Relaxed structures from a DFT study of interstitial F in amorphous In-Ga-Zn oxide (In:Ga:Zn = 2:1:2)

They can include metastable forms and reference structures, such as a clean host or a free molecule. Learned potentials proposed many of the starting structures, and made any amorphous part.

A periodic cell (FGa14In28O91Zn28, charge -1), relaxed in r2SCAN:
162
Lattice="12.6937 0 0 0 12.6937 0 0 0 12.6937" pbc="T T T"
Zn 12.156 4.359 0.104
O 10.049 0.278 0.156
In 10.434 9.116 0.246
O 3.889 6.364 0.342
Zn 6.804 9.924 0.294
O 8.78 10.526 0.405
Ga 5.663 6.629 0.481
O 6.985 8.027 0.463
O 0.393 12.602 0.538
F 8.415 5.214 0.659
O 2.756 1.769 1.167
In 2.723 4.786 1.16
In 1.113 10.671 1.223
Ga 4.598 2.06 1.307
O 2.302 8.944 1.279
O 5.826 11.282 1.328
In 11.556 1.167 1.461
O 4.632 3.875 1.523
Ga 9.086 11.996 1.532
In 8.133 2.963 1.662
In 12.264 7.238 1.719
O 11.995 9.725 1.746
O 11.87 5.076 1.848
O 10.097 7.786 1.881
In 8.249 6.852 1.999
O 7.983 0.797 2.07
O 1.614 6.479 2.109
O 6.196 6.226 2.206
O 10.125 2.689 2.333
In 4.088 10.716 2.382
O 5.157 1.025 2.704
O 4.485 8.752 2.744
O 10.578 12.214 2.708
Ga 2.807 7.831 2.761
Ga 6.511 12.359 2.788
O 2.213 11.453 2.88
O 2.145 3.825 2.99
In 1.945 1.738 3.053
Ga 10.696 4.296 3.067
O 8.053 11.279 3.072
O 12.645 1.509 3.215
O 7.14 3.675 3.236
In 5.251 4.686 3.418
O 9.319 5.507 3.378
Zn 11.34 10.468 3.437
In 0.895 5.267 3.741
O 7.712 8.126 3.677
O 3.782 6.423 3.842
O 12.225 7.038 3.818
In 9.247 0.6 3.998
Zn 10.261 7.256 4.024
In 5.721 7.633 3.979
O 5.216 11.505 4.067
O 1.97 8.589 4.341
O 11.912 4.122 4.542
In 8.413 9.881 4.532
O 10.325 9.155 4.62
Zn 1.855 10.716 4.677
In 4.797 0.874 4.805
O 7.249 0.936 4.789
O 4.975 3.067 4.835
O 2.717 1.133 4.893
Zn 12.036 2.072 4.979
Zn 6.975 2.875 4.959
Zn 0.034 8.521 5.019
O 12.574 10.567 5.012
O 10.108 2.069 5.141
Zn 8.223 5.497 5.128
O 6.319 5.859 5.066
O 9.491 11.866 5.581
O 1.302 5.681 5.775
O 9.951 6.17 5.787
In 2.982 7.322 5.75
O 4.94 8.316 5.931
O 7.154 10.433 6.073
In 5.017 10.496 6.241
O 2.981 10.854 6.209
O 7.982 3.839 6.317
In 11.894 5.409 6.344
O 0.119 1.065 6.459
Ga 1.876 1.515 6.494
Zn 4.292 3.783 6.485
In 7.573 12.543 6.546
Ga 9.53 2.873 6.643
O 12.022 7.619 6.606
In 11.24 11.231 6.606
O 5.377 12.641 6.625
O 3.811 5.664 6.851
Zn 5.776 6.679 6.859
O 2.351 3.241 7.05
O 7.899 7.739 7.135
In 10.016 7.738 7.151
O 10.87 3.847 7.428
Ga 2.127 5.05 7.493
O 2.071 8.207 7.474
O 5.261 2.602 7.644
O 8.544 1.687 7.752
O 10.048 9.739 7.804
Zn 2.077 10.279 7.801
In 7.804 9.655 8.017
O 2.434 0.786 8.117
Zn 4.432 0.838 8.085
O 0.2 10.804 8.071
Zn 0.381 7.629 8.196
In 6.995 3.442 8.333
O 6.386 5.506 8.296
O 0.536 5.641 8.322
O 8.148 11.801 8.409
O 10.99 12.485 8.39
Zn 0.336 0.09 8.454
O 5.873 10.544 8.495
Zn 7.917 6.591 8.832
Ga 9.493 0.621 8.98
O 9.946 6.496 8.991
Zn 2.297 2.629 9.164
O 4.635 7.401 9.236
Zn 2.837 7.975 9.25
O 2.931 4.702 9.335
Zn 11.376 10.101 9.269
In 10.446 4.304 9.406
O 3.129 9.958 9.43
O 5.492 0.598 9.714
O 0.5 3.22 9.746
O 8.401 4.241 9.684
O 12.044 8.249 9.709
O 7.324 8.404 9.735
Ga 6.779 11.99 9.71
In 4.872 5.457 9.826
O 10.438 2.117 10.044
In 5.316 9.23 10.02
O 5.76 3.56 10.325
In 1.13 5.204 10.421
O 8.435 0.286 10.526
O 0.442 0.468 10.492
Ga 10.895 7.045 10.639
Ga 12.196 2.066 10.71
O 3.146 1.984 10.8
Ga 4.985 1.997 10.837
O 1.925 7.233 10.815
O 11.558 5.282 10.931
O 10.873 10.556 11.135
Zn 0.581 8.573 11.249
Zn 2.948 10.493 11.236
O 6.437 10.986 11.241
Zn 7.383 4.301 11.399
Zn 7.694 7.502 11.387
O 6.337 5.98 11.51
Zn 9.283 11.573 11.481
O 9.53 7.801 11.561
Zn 12.336 11.724 11.558
Zn 9.326 1.72 11.688
O 1.036 10.328 11.769
O 4.404 9.18 11.877
In 2.057 0.807 12.133
Zn 5.212 12.124 12.321
O 8.003 2.816 12.368
O 1.352 4.547 12.37
O 12.015 7.682 12.402
Zn 3.017 7.944 12.407
O 5.41 1.37 12.512
O 11.862 2.476 12.478
O 3.291 11.862 12.531

A periodic cell (FGa14In28O91Zn28, charge -1), relaxed in HSE06:
162
Lattice="12.6937 0 0 0 12.6937 0 0 0 12.6937" pbc="T T T"
Zn 12.176 4.357 0.097
O 10.043 0.306 0.177
In 10.444 9.118 0.247
Zn 6.822 9.949 0.297
O 3.9 6.373 0.375
O 8.803 10.54 0.418
Ga 5.674 6.631 0.478
O 6.972 8.047 0.468
O 0.408 12.584 0.534
F 8.426 5.329 0.576
O 2.765 1.719 1.205
In 2.715 4.817 1.173
In 1.127 10.644 1.212
Ga 4.593 2.058 1.328
O 2.277 8.904 1.264
O 5.819 11.288 1.348
In 11.57 1.162 1.457
Ga 9.102 12.002 1.547
O 4.592 3.868 1.558
In 8.156 2.914 1.691
In 12.25 7.236 1.72
O 11.997 9.735 1.737
O 11.86 5.094 1.83
O 10.089 7.806 1.879
In 8.248 6.871 1.997
O 8.002 0.787 2.099
O 1.597 6.478 2.129
O 6.208 6.221 2.198
O 10.15 2.711 2.311
In 4.114 10.715 2.432
O 5.19 1.038 2.72
O 10.579 12.219 2.724
Ga 2.797 7.829 2.758
O 4.468 8.754 2.759
Ga 6.522 12.362 2.802
O 2.225 11.385 2.871
O 2.096 3.845 2.97
Ga 10.698 4.317 3.047
In 1.935 1.784 3.066
O 8.059 11.279 3.088
O 12.651 1.497 3.21
O 7.152 3.668 3.226
In 5.275 4.686 3.41
O 9.316 5.52 3.363
Zn 11.331 10.452 3.436
O 7.679 8.134 3.666
In 0.878 5.283 3.75
O 3.787 6.423 3.836
O 12.207 7.043 3.81
In 9.252 0.553 4.035
Zn 10.251 7.267 4.029
In 5.703 7.621 3.971
O 5.229 11.518 4.079
O 1.96 8.564 4.348
O 11.898 4.133 4.532
In 8.377 9.867 4.535
O 10.287 9.167 4.618
Zn 1.839 10.682 4.677
In 4.796 0.876 4.802
O 7.265 0.923 4.803
O 4.983 3.068 4.824
O 2.726 1.155 4.881
Zn 12.032 2.065 4.97
Zn 6.977 2.861 4.951
Zn 0.03 8.497 5.035
O 12.554 10.54 5.027
O 10.109 2.043 5.143
Zn 8.224 5.479 5.112
O 6.317 5.857 5.053
O 9.476 11.844 5.607
In 2.984 7.325 5.745
O 1.278 5.684 5.773
O 9.941 6.175 5.786
O 4.933 8.318 5.917
O 7.14 10.431 6.081
O 2.985 10.83 6.2
O 7.991 3.827 6.305
In 11.877 5.402 6.334
In 5.011 10.495 6.257
O 0.15 1.11 6.472
Ga 1.905 1.537 6.496
Zn 4.297 3.782 6.476
Ga 9.532 2.861 6.637
O 11.993 7.599 6.617
In 11.207 11.173 6.615
In 7.561 12.531 6.553
O 5.376 12.642 6.613
O 3.801 5.673 6.835
Zn 5.751 6.661 6.845
O 2.373 3.263 7.022
O 7.9 7.767 7.14
In 10 7.714 7.172
O 10.851 3.861 7.429
Ga 2.126 5.051 7.485
O 2.056 8.187 7.467
O 5.293 2.617 7.634
O 8.55 1.685 7.748
O 10.039 9.715 7.817
Zn 2.059 10.264 7.79
In 7.8 9.666 8.024
O 2.478 0.825 8.111
Zn 4.468 0.856 8.087
O 0.18 10.808 8.064
Zn 0.372 7.596 8.193
In 7.008 3.451 8.328
O 6.391 5.503 8.293
O 0.543 5.622 8.322
O 10.967 12.491 8.346
Zn 0.29 0.109 8.415
O 8.129 11.804 8.413
O 5.874 10.543 8.504
Zn 7.881 6.635 8.826
Ga 9.494 0.627 8.971
O 9.909 6.486 9.003
Zn 2.307 2.624 9.18
O 4.645 7.389 9.23
Zn 2.85 7.972 9.237
O 2.943 4.706 9.327
Zn 11.377 10.074 9.277
In 10.425 4.303 9.404
O 3.133 9.949 9.4
O 5.512 0.617 9.728
O 8.399 4.186 9.694
O 12.035 8.226 9.708
O 7.317 8.419 9.744
Ga 6.779 11.994 9.725
O 0.52 3.221 9.762
In 4.879 5.452 9.818
In 5.311 9.221 10.005
O 10.454 2.122 10.051
O 5.75 3.568 10.337
In 1.143 5.197 10.413
O 8.461 0.281 10.52
O 0.444 0.473 10.471
Ga 10.88 7.036 10.64
Ga 12.209 2.067 10.713
O 3.149 1.992 10.831
O 1.923 7.226 10.796
Ga 4.984 2.005 10.856
O 11.549 5.277 10.909
O 10.896 10.566 11.137
Zn 2.945 10.488 11.206
Zn 0.569 8.542 11.254
O 6.44 11.002 11.254
Zn 7.378 4.309 11.406
Zn 7.699 7.522 11.409
O 6.326 5.995 11.5
O 9.537 7.843 11.542
Zn 9.322 11.591 11.502
Zn 12.384 11.713 11.541
Zn 9.306 1.728 11.675
O 4.389 9.176 11.838
O 1.048 10.297 11.768
In 2.061 0.811 12.149
Zn 5.207 12.134 12.336
O 8.032 2.852 12.407
O 1.368 4.585 12.368
O 12.002 7.673 12.414
Zn 3.027 7.931 12.395
O 5.413 1.387 12.531
O 11.929 2.462 12.489
O 3.291 11.877 12.471
